Relaxed structures: MgCd4O5

In MgCd4O5, a fraction x of the Cd atoms was replaced by Hg. Every composition used one cell of 10 atoms with 4 of these sites, and the atoms and the lattice relaxed.

MgCd4O5 (I-4), relaxed in r2SCAN+rVV10 (our DFT code):
{"group": "I-4", "cell": {"a": 7.798, "c": 4.968}, "sites": [["Cd", "8g", 0.1029, 0.2947, 0.4979], ["Mg", "2a", 0, 0, 0], ["O", "2d", 0, 0.5, 0.75], ["O", "8g", 0.0898, 0.8147, 0.2273]]}

MgCd4O5 (I-4), relaxed in LDA (CP2K):
{"group": "I-4", "cell": {"a": 7.763, "c": 4.947}, "sites": [["Cd", "8g", 0.1026, 0.295, 0.4978], ["Mg", "2a", 0, 0, 0], ["O", "2d", 0, 0.5, 0.75], ["O", "8g", 0.0907, 0.8137, 0.229]]}

MgCd3HgO5 (P1), relaxed in PBEsol (our DFT code):
10
Lattice="-2.4989 -3.9175 -3.8995 -2.5038 3.9197 3.9003 2.5002 3.9447 -3.9276" pbc="T T T"
O 1.348 2.485 -4.626
O -1.285 0.048 -3.904
Mg 2.491 3.937 -3.928
Cd 0.016 1.621 -3.122
O -1.321 3.251 -2.507
Cd -2.496 -0.792 -2.299
Cd -0.022 4.762 -1.616
O -3.901 0.676 -1.485
Hg -2.475 2.315 -0.814
O -1.114 1.444 0.752

MgCd3HgO5 (P1), relaxed in r2SCAN+rVV10 (our DFT code):
10
Lattice="-2.4952 -3.9055 -3.8854 -2.5051 3.9108 3.8864 2.4967 3.9455 -3.9264" pbc="T T T"
O 1.351 2.495 -4.616
O -1.289 0.054 -3.898
Mg 2.489 3.937 -3.928
Cd 0.018 1.626 -3.116
O -1.332 3.256 -2.518
Cd -2.494 -0.784 -2.288
Cd -0.026 4.761 -1.624
O -3.908 0.676 -1.475
Hg -2.468 2.316 -0.813
O -1.106 1.433 0.744

MgCd3HgO5 (P1), relaxed in HSE06 (our DFT code):
10
Lattice="-2.5011 -3.9314 -3.9191 -2.5061 3.934 3.9197 2.502 3.9525 -3.9408" pbc="T T T"
O 1.353 2.489 -4.642
O -1.284 0.042 -3.919
Mg 2.496 3.945 -3.943
Cd 0.013 1.625 -3.131
O -1.332 3.259 -2.512
Cd -2.499 -0.8 -2.308
Cd -0.018 4.773 -1.621
O -3.901 0.679 -1.485
Hg -2.483 2.323 -0.815
O -1.116 1.447 0.744

MgCd3HgO5 (P1), relaxed in LDA (CP2K):
10
Lattice="-2.4917 -3.8917 -3.8815 -2.4925 3.8923 3.8815 2.4916 3.9097 -3.8994" pbc="T T T"
O 1.344 2.463 -4.595
O -1.275 0.035 -3.884
Mg 2.485 3.907 -3.898
Cd 0.014 1.604 -3.107
O -1.319 3.219 -2.481
Cd -2.488 -0.789 -2.286
Cd -0.023 4.721 -1.6
O -3.882 0.674 -1.476
Hg -2.467 2.288 -0.808
O -1.115 1.439 0.748

MgCd2Hg2O5 (P1), relaxed in PBEsol (our DFT code):
10
Lattice="-2.5255 -3.9593 -3.9276 -2.5157 3.9522 3.9285 2.527 3.9554 -3.9245" pbc="T T T"
O 1.456 2.477 -4.641
O -1.255 -0.03 -3.954
Hg -0.002 1.644 -3.139
O -1.391 3.291 -2.432
Hg -2.577 -0.851 -2.306
Cd 0.008 4.75 -1.606
O -3.874 0.742 -1.413
Cd -2.495 2.334 -0.815
Mg -5.034 0.002 0.004
O -1.193 1.424 0.683

MgCd2Hg2O5 (P1), relaxed in r2SCAN+rVV10 (our DFT code):
10
Lattice="-2.528 -3.9582 -3.9103 -2.5142 3.9458 3.914 2.5338 3.9571 -3.9129" pbc="T T T"
O 1.473 2.49 -4.622
O -1.25 -0.033 -3.934
Hg 0.004 1.646 -3.138
O -1.391 3.293 -2.428
Hg -2.587 -0.851 -2.297
Cd 0.012 4.748 -1.602
O -3.882 0.736 -1.394
Cd -2.491 2.325 -0.816
Mg -5.034 -0.003 0.008
O -1.185 1.412 0.679

MgCd2Hg2O5 (P1), relaxed in HSE06 (our DFT code):
10
Lattice="-2.514 -3.9723 -3.9494 -2.5115 3.9671 3.9529 2.5196 3.9709 -3.9515" pbc="T T T"
O 1.442 2.492 -4.666
O -1.247 -0.022 -3.982
Mg -2.501 3.97 -3.942
Hg 0.002 1.651 -3.149
O -1.387 3.298 -2.453
Hg -2.559 -0.844 -2.329
Cd 0.006 4.778 -1.62
O -3.867 0.732 -1.416
Cd -2.492 2.341 -0.819
O -1.18 1.432 0.688

MgCd2Hg2O5 (P1), relaxed in LDA (CP2K):
10
Lattice="-2.5149 -3.9289 -3.8967 -2.5105 3.9269 3.8959 2.5138 3.9211 -3.888" pbc="T T T"
O 1.439 2.449 -4.605
O -1.251 -0.026 -3.91
Hg -0.006 1.638 -3.106
O -1.388 3.261 -2.414
Hg -2.568 -0.843 -2.282
Cd 0.005 4.71 -1.589
O -3.861 0.739 -1.415
Cd -2.492 2.321 -0.801
Mg -5.021 0.003 -0.004
O -1.184 1.419 0.678

MgCdHg3O5 (P1), relaxed in PBEsol (our DFT code) (doubtful: two programs disagree under PBEsol):
10
Lattice="-2.7383 -3.8333 -4.2291 -2.4615 3.7921 4.0954 2.5278 3.629 -3.8897" pbc="T T T"
O 1.313 2.378 -4.724
O -1.402 0.026 -4.132
Hg 0.018 1.327 -3.107
O -1.544 3.116 -2.567
Hg -2.649 -1.221 -2.347
O -3.973 0.692 -1.578
Hg -0.05 4.11 -1.45
Cd -2.605 2.182 -0.858
Mg -0.01 0.093 -0.059
O -1.192 1.536 0.636

MgCdHg3O5 (P1), relaxed in r2SCAN+rVV10 (our DFT code):
10
Lattice="-2.8172 -3.7358 -4.436 -2.527 3.6785 4.308 2.6152 3.2762 -3.853" pbc="T T T"
O 1.31 2.166 -4.739
O -1.392 -0.061 -4.335
Hg -0.012 0.981 -3.103
O -1.55 2.85 -2.502
Hg -2.701 -1.255 -2.403
O -4.141 0.634 -1.551
Hg -0.056 3.78 -1.36
Cd -2.644 1.944 -0.79
Mg -0.012 0.071 -0.024
O -1.156 1.522 0.707

MgCdHg3O5 (P1), relaxed in LDA (CP2K):
10
Lattice="-2.7236 -3.8151 -4.1544 -2.4191 3.7735 4.0047 2.4873 3.672 -3.8578" pbc="T T T"
O 1.309 2.361 -4.678
O -1.42 0.021 -4.034
Hg -0.007 1.408 -3.087
O -1.527 3.104 -2.558
Hg -2.649 -1.1 -2.346
O -3.932 0.686 -1.588
Hg -0.027 4.226 -1.498
Cd -2.576 2.198 -0.862
Mg -0.001 0.055 -0.049
O -1.196 1.482 0.627

MgHg4O5 (I-4), relaxed in PBEsol (our DFT code):
{"group": "I-4", "cell": {"a": 7.962, "c": 5.11}, "sites": [["Hg", "8g", 0.1039, 0.2939, 0.4949], ["Mg", "2a", 0, 0, 0], ["O", "2d", 0, 0.5, 0.75], ["O", "8g", 0.0874, 0.8175, 0.2239]]}

MgHg4O5 (I-4), relaxed in r2SCAN+rVV10 (our DFT code):
{"group": "I-4", "cell": {"a": 7.933, "c": 5.123}, "sites": [["Hg", "8g", 0.1025, 0.2937, 0.4927], ["Mg", "2a", 0, 0, 0], ["O", "2d", 0, 0.5, 0.75], ["O", "8g", 0.088, 0.8191, 0.2218]]}

MgHg4O5 (I-4), relaxed in HSE06 (our DFT code):
{"group": "I-4", "cell": {"a": 8.003, "c": 5.082}, "sites": [["Hg", "8g", 0.1045, 0.2941, 0.4953], ["Mg", "2a", 0, 0, 0], ["O", "2d", 0, 0.5, 0.75], ["O", "8g", 0.0869, 0.8177, 0.2238]]}

MgHg4O5 (I-4), relaxed in LDA (CP2K):
{"group": "I-4", "cell": {"a": 7.857, "c": 5.123}, "sites": [["Hg", "8g", 0.1033, 0.2926, 0.4969], ["Mg", "2a", 0, 0, 0], ["O", "2d", 0, 0.5, 0.75], ["O", "8g", 0.0876, 0.816, 0.2237]]}
